Relaxed structures from a DFT study of atomic Si on the Al/Rh-terminated RhAl(110) surface; 1.3 Si atoms/nm²

They can include metastable forms, forms that only their symmetry keeps from distorting, and reference structures, such as a clean host or a free molecule. Many lattices were held, and may come from another functional. Learned potentials proposed many of the starting structures, and made any amorphous part.

A slab (36 Al, 36 Rh and 1 Si atoms), relaxed in rev-vdW-DF2 with the first 24 atoms held:
73
Lattice="8.9631 0 0 -2.9877 8.4505 0 0 0 24.1" pbc="T T F"
Rh 4.482 0 5.5
Al 1.992 0.704 5.5
Rh -0.498 1.408 5.5
Al 5.975 2.113 5.5
Rh 3.486 2.817 5.5
Al 0.996 3.521 5.5
Rh -1.494 4.225 5.5
Al 4.979 4.929 5.5
Rh 2.49 5.634 5.5
Al 0 6.338 5.5
Rh -2.49 7.042 5.5
Al 3.984 7.746 5.5
Al 0 0 7.613
Rh 6.473 0.704 7.613
Al 3.984 1.408 7.613
Rh 1.494 2.113 7.613
Al -0.996 2.817 7.613
Rh 5.477 3.521 7.613
Al 2.988 4.225 7.613
Rh 0.498 4.929 7.613
Al -1.992 5.634 7.613
Rh 4.482 6.338 7.613
Al 1.992 7.042 7.613
Rh -0.498 7.746 7.613
Rh 4.483 0.001 9.726
Al 1.992 0.704 9.712
Rh 8.464 1.407 9.726
Al 5.975 2.112 9.714
Rh 3.486 2.816 9.723
Al 0.997 3.518 9.708
Rh 7.467 4.224 9.718
Al 4.979 4.929 9.712
Rh 2.492 5.635 9.718
Al -0.001 6.341 9.708
Rh -2.491 7.043 9.723
Al 3.984 7.747 9.714
Al 0.003 0.002 11.849
Rh 6.473 0.704 11.837
Al 3.981 1.406 11.849
Rh 1.495 2.112 11.821
Al -0.997 2.818 11.837
Rh 5.47 3.517 11.825
Al 2.988 4.227 11.835
Rh 0.498 4.929 11.801
Al -1.992 5.631 11.835
Rh 4.489 6.342 11.825
Al 1.993 7.041 11.837
Rh -0.499 7.747 11.821
Rh -0.467 1.426 13.917
Rh 3.452 2.813 13.918
Al 0.985 3.548 13.949
Rh -1.494 4.226 13.892
Rh 2.49 5.633 13.892
Al 0.011 6.311 13.949
Rh -2.455 7.045 13.918
Rh 1.464 8.433 13.917
Al 1.992 0.704 13.984
Al 5.979 2.117 13.967
Al 4.98 4.929 13.964
Al 3.98 7.742 13.967
Rh 6.474 0.704 15.952
Rh 5.481 3.538 15.956
Rh 0.499 4.93 15.966
Rh 4.48 6.321 15.956
Al 4.071 1.447 16.094
Rh 1.494 2.103 16.067
Rh -0.497 7.756 16.066
Al 5.89 8.411 16.094
Al 7.941 2.831 16.184
Al 2.993 4.243 16.188
Al 6.967 5.616 16.188
Al 2.019 7.028 16.184
Si 1.993 0.704 17.836

A slab (36 Al, 36 Rh and 1 Si atoms), relaxed in rev-vdW-DF2 with the first 24 atoms held:
73
Lattice="8.9631 0 0 -2.9877 8.4505 0 0 0 24.1" pbc="T T F"
Rh 4.482 0 5.5
Al 1.992 0.704 5.5
Rh -0.498 1.408 5.5
Al 5.975 2.113 5.5
Rh 3.486 2.817 5.5
Al 0.996 3.521 5.5
Rh -1.494 4.225 5.5
Al 4.979 4.929 5.5
Rh 2.49 5.634 5.5
Al 0 6.338 5.5
Rh -2.49 7.042 5.5
Al 3.984 7.746 5.5
Al 0 0 7.613
Rh 6.473 0.704 7.613
Al 3.984 1.408 7.613
Rh 1.494 2.113 7.613
Al -0.996 2.817 7.613
Rh 5.477 3.521 7.613
Al 2.988 4.225 7.613
Rh 0.498 4.929 7.613
Al -1.992 5.634 7.613
Rh 4.482 6.338 7.613
Al 1.992 7.042 7.613
Rh -0.498 7.746 7.613
Al 1.988 0.701 9.712
Rh -0.497 1.409 9.724
Al 5.98 2.112 9.712
Rh 3.487 2.82 9.716
Al 0.993 3.522 9.713
Rh -1.492 4.227 9.727
Al 4.982 4.932 9.714
Rh 2.488 5.634 9.722
Al -0.004 6.337 9.714
Rh 6.471 7.041 9.726
Al 3.986 7.748 9.713
Rh 1.494 8.446 9.716
Rh 6.479 0.704 11.825
Al 3.986 1.402 11.792
Rh 1.494 2.112 11.818
Al -0.995 2.818 11.846
Rh 5.483 3.523 11.827
Al 2.985 4.231 11.823
Rh 0.495 4.933 11.836
Al -1.992 5.635 11.85
Rh 4.48 6.341 11.832
Al 1.992 7.04 11.83
Rh -0.507 7.74 11.831
Al 5.974 8.449 11.849
Rh 4.474 0.018 13.863
Rh -0.493 1.409 13.915
Rh 3.489 2.804 13.864
Rh -1.478 4.236 13.938
Rh 2.495 5.621 13.912
Rh 6.45 7.031 13.933
Al 1.98 0.701 13.97
Al 5.986 2.117 13.967
Al 0.976 3.525 13.969
Al 4.992 4.946 13.97
Al 0 6.332 14.011
Al 3.986 7.74 14.01
Si 3.042 4.068 15.875
Rh 6.489 0.748 15.978
Rh 1.516 2.139 15.964
Rh 5.449 3.529 15.96
Al 1.931 7.218 16.011
Rh -0.542 7.761 15.977
Rh 0.629 4.944 16.075
Rh 4.367 6.262 16.079
Al 3.982 1.403 16.18
Al -0.974 2.854 16.19
Al 6.972 5.629 16.182
Al 5.942 8.431 16.182
Al 2.532 5.504 17.868

A slab (36 Al, 36 Rh and 1 Si atoms), relaxed in rev-vdW-DF2 with the first 24 atoms held:
73
Lattice="8.9631 0 0 -2.9877 8.4505 0 0 0 24.1" pbc="T T F"
Rh 4.482 0 5.5
Al 1.992 0.704 5.5
Rh -0.498 1.408 5.5
Al 5.975 2.113 5.5
Rh 3.486 2.817 5.5
Al 0.996 3.521 5.5
Rh -1.494 4.225 5.5
Al 4.979 4.929 5.5
Rh 2.49 5.634 5.5
Al 0 6.338 5.5
Rh -2.49 7.042 5.5
Al 3.984 7.746 5.5
Al 0 0 7.613
Rh 6.473 0.704 7.613
Al 3.984 1.408 7.613
Rh 1.494 2.113 7.613
Al -0.996 2.817 7.613
Rh 5.477 3.521 7.613
Al 2.988 4.225 7.613
Rh 0.498 4.929 7.613
Al -1.992 5.634 7.613
Rh 4.482 6.338 7.613
Al 1.992 7.042 7.613
Rh -0.498 7.746 7.613
Al 1.992 0.706 9.711
Rh -0.497 1.41 9.72
Al 5.974 2.113 9.707
Rh 3.487 2.818 9.725
Al 0.998 3.52 9.712
Rh -1.492 4.226 9.725
Al 4.979 4.929 9.713
Rh 2.488 5.633 9.728
Al 0 6.337 9.712
Rh 6.472 7.041 9.722
Al 3.983 7.745 9.708
Rh 1.491 8.449 9.722
Al -0.001 0.006 11.829
Rh 6.471 0.704 11.812
Al 3.984 1.406 11.839
Rh 1.504 2.117 11.83
Al -0.993 2.813 11.83
Rh 5.481 3.519 11.823
Al 2.991 4.226 11.845
Rh 0.497 4.926 11.837
Al 6.967 5.632 11.837
Rh 4.481 6.342 11.826
Al 1.992 7.045 11.837
Rh -0.51 7.745 11.825
Rh 4.478 0.002 13.905
Rh -0.495 1.408 13.889
Rh 3.516 2.822 13.919
Rh 7.438 4.225 13.922
Rh 2.514 5.645 13.923
Al 0.023 6.35 13.936
Rh 6.45 7.025 13.922
Al 1.992 0.703 13.978
Al 5.986 2.088 13.966
Al 0.991 3.516 13.977
Al 4.966 4.924 13.963
Al 3.973 7.771 13.967
Rh 0.453 4.951 15.95
Rh 6.476 0.703 15.982
Rh 1.501 2.105 15.968
Rh 5.527 3.549 16.035
Si -1.892 5.675 15.961
Rh 4.536 6.345 16.035
Rh -0.517 7.708 15.958
Al 2.924 4.21 16.093
Al 0.003 0.039 16.197
Al 3.987 1.396 16.185
Al -0.964 2.785 16.194
Al 1.986 7.047 16.191
Al 5.118 4.975 17.92

A slab (36 Al, 36 Rh and 1 Si atoms), relaxed in rev-vdW-DF2 with the first 24 atoms held:
73
Lattice="8.9631 0 0 -2.9877 8.4505 0 0 0 24.1" pbc="T T F"
Rh 4.482 0 5.5
Al 1.992 0.704 5.5
Rh -0.498 1.408 5.5
Al 5.975 2.113 5.5
Rh 3.486 2.817 5.5
Al 0.996 3.521 5.5
Rh -1.494 4.225 5.5
Al 4.979 4.929 5.5
Rh 2.49 5.634 5.5
Al 0 6.338 5.5
Rh -2.49 7.042 5.5
Al 3.984 7.746 5.5
Al 0 0 7.613
Rh 6.473 0.704 7.613
Al 3.984 1.408 7.613
Rh 1.494 2.113 7.613
Al -0.996 2.817 7.613
Rh 5.477 3.521 7.613
Al 2.988 4.225 7.613
Rh 0.498 4.929 7.613
Al -1.992 5.634 7.613
Rh 4.482 6.338 7.613
Al 1.992 7.042 7.613
Rh -0.498 7.746 7.613
Rh 4.484 0 9.723
Al 1.991 0.704 9.711
Rh -0.498 1.409 9.722
Al 5.972 2.123 9.699
Rh 3.486 2.823 9.735
Al 0.998 3.521 9.713
Rh -1.496 4.229 9.735
Al 4.98 4.928 9.708
Rh 2.486 5.628 9.727
Al 0 6.337 9.714
Rh -2.486 7.039 9.726
Al 3.986 7.738 9.69
Rh 6.472 0.72 11.8
Al 3.958 1.414 11.827
Rh 1.508 2.121 11.845
Al -0.977 2.84 11.829
Rh 5.484 3.513 11.848
Rh 0.489 4.92 11.849
Rh 4.475 6.339 11.803
Al 1.985 7.032 11.835
Rh -0.499 7.74 11.828
Al -2.977 8.448 11.832
Al 2.995 4.216 11.88
Al 6.969 5.623 11.875
Si 6.008 2.024 13.794
Rh 4.488 0.022 13.878
Rh -0.508 1.438 13.881
Rh 2.482 5.642 13.925
Rh 6.455 7.05 13.911
Al 3.976 7.775 13.894
Al 2.006 0.717 13.964
Rh 3.673 2.844 14.023
Al 1.017 3.531 13.99
Rh 7.319 4.138 14.028
Al 4.935 5.051 14.002
Al -0.032 6.306 13.964
Rh 6.414 0.903 15.857
Rh -0.545 7.694 15.942
Rh 1.589 2.115 15.954
Al 5.569 3.228 16.048
Rh 0.469 4.932 15.969
Rh 4.394 6.582 15.983
Al 0.016 0.067 16.168
Al 1.942 7.068 16.167
Al 3.877 1.188 16.291
Al -0.757 2.76 16.258
Al 2.947 4.299 16.266
Al 6.942 5.668 16.281
Rh 5.022 4.772 17.655

A slab (36 Al, 36 Rh and 1 Si atoms), relaxed in rev-vdW-DF2 with the first 24 atoms held:
73
Lattice="8.9631 0 0 -2.9877 8.4505 0 0 0 24.1" pbc="T T F"
Rh 4.482 0 5.5
Al 1.992 0.704 5.5
Rh -0.498 1.408 5.5
Al 5.975 2.113 5.5
Rh 3.486 2.817 5.5
Al 0.996 3.521 5.5
Rh -1.494 4.225 5.5
Al 4.979 4.929 5.5
Rh 2.49 5.634 5.5
Al 0 6.338 5.5
Rh -2.49 7.042 5.5
Al 3.984 7.746 5.5
Al 0 0 7.613
Rh 6.473 0.704 7.613
Al 3.984 1.408 7.613
Rh 1.494 2.113 7.613
Al -0.996 2.817 7.613
Rh 5.477 3.521 7.613
Al 2.988 4.225 7.613
Rh 0.498 4.929 7.613
Al -1.992 5.634 7.613
Rh 4.482 6.338 7.613
Al 1.992 7.042 7.613
Rh -0.498 7.746 7.613
Rh 4.499 0.007 9.749
Al 1.995 0.7 9.734
Rh 8.468 1.394 9.71
Al 5.967 2.105 9.713
Rh 3.469 2.803 9.746
Al 1.007 3.517 9.712
Rh -1.506 4.261 9.672
Al 4.964 4.927 9.72
Rh 2.492 5.634 9.733
Al 0.013 6.352 9.719
Rh -2.485 7.033 9.713
Al 3.984 7.743 9.733
Al -1.034 2.924 11.624
Rh 5.461 3.505 11.821
Rh 0.516 4.935 11.827
Al 6.978 5.607 11.843
Rh 4.484 6.328 11.845
Rh -0.486 7.738 11.844
Al -2.948 8.344 11.815
Rh 6.575 0.745 11.926
Al 3.968 1.392 11.872
Rh 1.384 2.081 11.919
Al 2.984 4.214 11.856
Al 2.018 7.061 11.862
Si -0.566 1.652 13.671
Rh 3.48 2.814 13.912
Rh 7.534 4.017 13.857
Rh 2.533 5.665 13.926
Rh -2.427 6.88 13.917
Rh 1.464 8.412 13.927
Al 5.845 2.066 14.045
Al 1.112 3.617 14.027
Al 4.995 4.89 14.021
Al 0.016 6.294 14.02
Al 1.976 0.665 14.076
Al 4.025 7.746 14.073
Rh -0.166 0.491 15.582
Rh 5.49 3.461 16.017
Rh 0.516 4.888 16.017
Rh 6.244 0.643 16.087
Rh 1.668 2.269 16.061
Al 7.025 5.449 16.101
Rh 4.552 6.337 16.058
Rh -0.547 7.676 16.07
Al 3.919 1.361 16.222
Al 1.951 6.978 16.223
Al 7.964 2.775 16.286
Al 3.077 4.316 16.262
Al 6.29 7.542 17.482

A slab (36 Al, 36 Rh and 1 Si atoms), relaxed in rev-vdW-DF2 with the first 24 atoms held:
73
Lattice="8.9631 0 0 -2.9877 8.4505 0 0 0 24.1" pbc="T T F"
Rh 4.482 0 5.5
Al 1.992 0.704 5.5
Rh -0.498 1.408 5.5
Al 5.975 2.113 5.5
Rh 3.486 2.817 5.5
Al 0.996 3.521 5.5
Rh -1.494 4.225 5.5
Al 4.979 4.929 5.5
Rh 2.49 5.634 5.5
Al 0 6.338 5.5
Rh -2.49 7.042 5.5
Al 3.984 7.746 5.5
Al 0 0 7.613
Rh 6.473 0.704 7.613
Al 3.984 1.408 7.613
Rh 1.494 2.113 7.613
Al -0.996 2.817 7.613
Rh 5.477 3.521 7.613
Al 2.988 4.225 7.613
Rh 0.498 4.929 7.613
Al -1.992 5.634 7.613
Rh 4.482 6.338 7.613
Al 1.992 7.042 7.613
Rh -0.498 7.746 7.613
Al 1.996 0.691 9.686
Rh 8.462 1.407 9.718
Al 5.977 2.115 9.714
Rh 3.494 2.82 9.721
Al 0.993 3.53 9.7
Rh 7.466 4.229 9.731
Al 4.98 4.929 9.717
Rh 2.493 5.637 9.731
Al -0.001 6.341 9.706
Rh 6.466 7.035 9.729
Al 3.983 7.745 9.715
Rh 1.498 8.448 9.725
Rh 6.472 0.701 11.826
Al 3.996 1.406 11.837
Rh 1.505 2.091 11.759
Al 7.96 2.825 11.841
Al 2.993 4.237 11.843
Rh 0.495 4.946 11.813
Rh -0.503 7.749 11.811
Al 5.969 8.437 11.838
Rh 5.499 3.533 11.851
Al -1.987 5.633 11.877
Rh 4.463 6.327 11.856
Al 1.988 7.037 11.872
Al 1.03 3.428 13.761
Rh 4.463 0.002 13.919
Al 1.979 0.752 13.918
Rh 8.456 1.403 13.895
Rh 3.503 2.834 13.898
Rh -2.489 7.052 13.931
Al 5.985 2.12 13.97
Rh -1.356 4.263 14.022
Al 5.001 4.946 13.994
Rh 2.367 5.581 14.029
Al -0.038 6.439 14.009
Al 3.957 7.722 13.971
Rh 1.43 2.322 15.928
Si 0.62 4.584 15.944
Rh 6.428 0.665 15.958
Rh 5.554 3.526 15.966
Rh 4.456 6.354 15.977
Rh -0.585 7.994 16.003
Al 8.917 0.035 16.192
Al 3.993 1.475 16.195
Al 7.854 2.637 16.243
Al 3.21 4.199 16.223
Al 6.921 5.701 16.23
Al 1.964 7.083 16.238
Rh 0.095 6.008 17.532

A slab (36 Al, 36 Rh and 1 Si atoms), relaxed in rev-vdW-DF2 with the first 24 atoms held:
73
Lattice="8.9631 0 0 -2.9877 8.4505 0 0 0 24.1" pbc="T T F"
Rh 4.482 0 5.5
Al 1.992 0.704 5.5
Rh -0.498 1.408 5.5
Al 5.975 2.113 5.5
Rh 3.486 2.817 5.5
Al 0.996 3.521 5.5
Rh -1.494 4.225 5.5
Al 4.979 4.929 5.5
Rh 2.49 5.634 5.5
Al 0 6.338 5.5
Rh -2.49 7.042 5.5
Al 3.984 7.746 5.5
Al 0 0 7.613
Rh 6.473 0.704 7.613
Al 3.984 1.408 7.613
Rh 1.494 2.113 7.613
Al -0.996 2.817 7.613
Rh 5.477 3.521 7.613
Al 2.988 4.225 7.613
Rh 0.498 4.929 7.613
Al -1.992 5.634 7.613
Rh 4.482 6.338 7.613
Al 1.992 7.042 7.613
Rh -0.498 7.746 7.613
Rh 4.483 0.001 9.719
Al 1.991 0.705 9.708
Rh -0.497 1.409 9.724
Al 5.978 2.111 9.712
Rh 3.488 2.818 9.724
Al 0.995 3.521 9.713
Rh 7.468 4.225 9.728
Al 4.979 4.929 9.713
Rh 2.489 5.633 9.722
Al 0 6.336 9.708
Rh 6.47 7.04 9.722
Al 3.983 7.748 9.711
Rh 6.484 0.708 11.83
Al 3.987 1.404 11.83
Rh 1.498 2.111 11.823
Al -0.992 2.817 11.846
Rh 5.477 3.518 11.837
Al 2.983 4.223 11.837
Rh 0.498 4.933 11.827
Al -1.992 5.637 11.837
Rh 4.469 6.336 11.826
Al 1.99 7.048 11.83
Rh -0.5 7.746 11.813
Al -2.987 8.449 11.839
Rh 4.484 0.001 13.89
Rh -0.467 1.414 13.92
Rh 3.456 2.816 13.919
Rh -1.47 4.237 13.923
Al 5.003 4.941 13.937
Rh 2.465 5.617 13.923
Rh 6.469 7.045 13.904
Al 2.002 0.682 13.968
Al 5.971 2.107 13.976
Al 0.983 3.516 13.963
Al -0.011 6.364 13.968
Al 3.984 7.745 13.978
Rh 5.433 3.541 15.95
Rh 6.479 0.696 15.968
Rh 1.546 2.149 16.038
Si 3.088 4.262 15.959
Rh 0.548 4.938 16.033
Rh 4.46 6.299 15.959
Rh -0.497 7.748 15.983
Al 7.903 2.801 16.092
Al 4.015 1.377 16.199
Al 6.963 5.64 16.192
Al 1.994 7.08 16.2
Al 5.978 8.438 16.186
Al 1.14 3.583 17.924
